Relaxed structures: InAs/In0.25Al0.75As0.5625Sb0.4375 on InP(001)

Each layer is strained to the substrate's lattice, and an alloy is one quasirandom cell.

A superlattice of the two layers (Al17As39In31Sb9), relaxed in r2SCAN:
96
Lattice="8.3226 0 0 0 8.3226 0 0 0 37.1066" pbc="T T T"
In 8.312 0.039 0.748
In 4.174 8.294 0.681
In 8.28 4.12 0.843
In 4.204 4.169 0.775
As 2.1 0.005 2.293
As 2.099 4.145 2.333
As 6.224 8.306 2.324
As 6.222 4.163 2.419
In 6.223 2.048 3.938
In 2.103 2.066 3.917
In 2.081 6.246 3.895
In 6.241 6.261 3.954
As 0.007 2.071 5.49
As 4.157 2.071 5.529
As 0.016 6.245 5.505
As 4.145 6.246 5.509
In 0.006 0.001 7.086
In 0.004 4.155 7.08
In 4.159 4.165 7.096
In 4.157 8.314 7.101
As 2.078 -0.001 8.672
As 2.077 4.161 8.68
As 6.247 4.162 8.675
As 6.247 8.321 8.667
In 2.079 2.072 10.254
In 6.244 2.074 10.256
In 6.244 6.249 10.258
In 2.08 6.251 10.256
As 0.004 2.061 11.84
As 4.158 2.061 11.836
As 0.003 6.267 11.839
As 4.159 6.263 11.841
In 0.017 4.166 13.38
In 4.145 4.158 13.385
In 0.002 0.001 13.46
In 4.161 0.004 13.459
As 6.245 4.158 14.919
As 2.078 4.168 14.979
As 6.243 0.009 15.053
As 2.082 8.322 15.064
In 6.236 6.181 16.548
In 2.068 2.119 16.602
In 6.259 2.147 16.569
In 2.085 6.209 16.616
As 4.178 2.226 18.153
As 8.31 2.195 18.2
As 4.194 6.131 18.177
As 8.288 6.124 18.161
In 4.255 0.032 19.569
In 8.221 8.306 19.612
Al 4.18 4.165 19.661
Al 8.306 4.18 19.659
As 2.078 4.232 21.026
As 6.247 4.147 21.08
Sb 2.096 8.243 21.244
As 6.219 0.021 21.285
Al 6.182 6.194 22.512
Al 6.243 2.132 22.583
In 2.047 2.224 22.735
Al 2.165 6.066 22.661
As 4.228 6.101 24.004
As 4.303 2.195 24.075
Sb 8.279 6.22 24.135
As 8.15 2.11 24.165
Al 4.298 4.161 25.517
In 4.244 8.298 25.499
Al 8.192 0.117 25.626
Al 8.178 4.055 25.642
Sb 2.114 4.122 27.027
As 6.198 4.137 27.07
As 6.284 0.036 27.177
Sb 2.018 0.054 27.166
Al 6.251 6.204 28.427
Al 6.165 2.139 28.551
Al 2.06 6.201 28.631
Al 2.208 2.142 28.76
As 4.251 2.221 30.112
Sb 4.23 6.149 30.094
Sb 8.242 6.109 30.134
Sb 8.284 2.198 30.154
In 4.295 0.11 31.644
Al 4.218 4.077 31.742
In 8.172 8.306 31.781
Al 8.283 4.162 31.898
As 2.136 4.191 33.133
As 6.198 4.119 33.281
Sb 2.122 8.253 33.304
As 6.18 0.033 33.458
Al 2.233 6.071 34.719
Al 6.124 6.199 34.678
Al 6.223 2.114 34.802
In 2.07 2.193 34.858
Sb 0.008 6.19 36.131
As 4.188 6.181 36.191
As 4.267 2.114 36.284
As 8.192 2.124 36.279
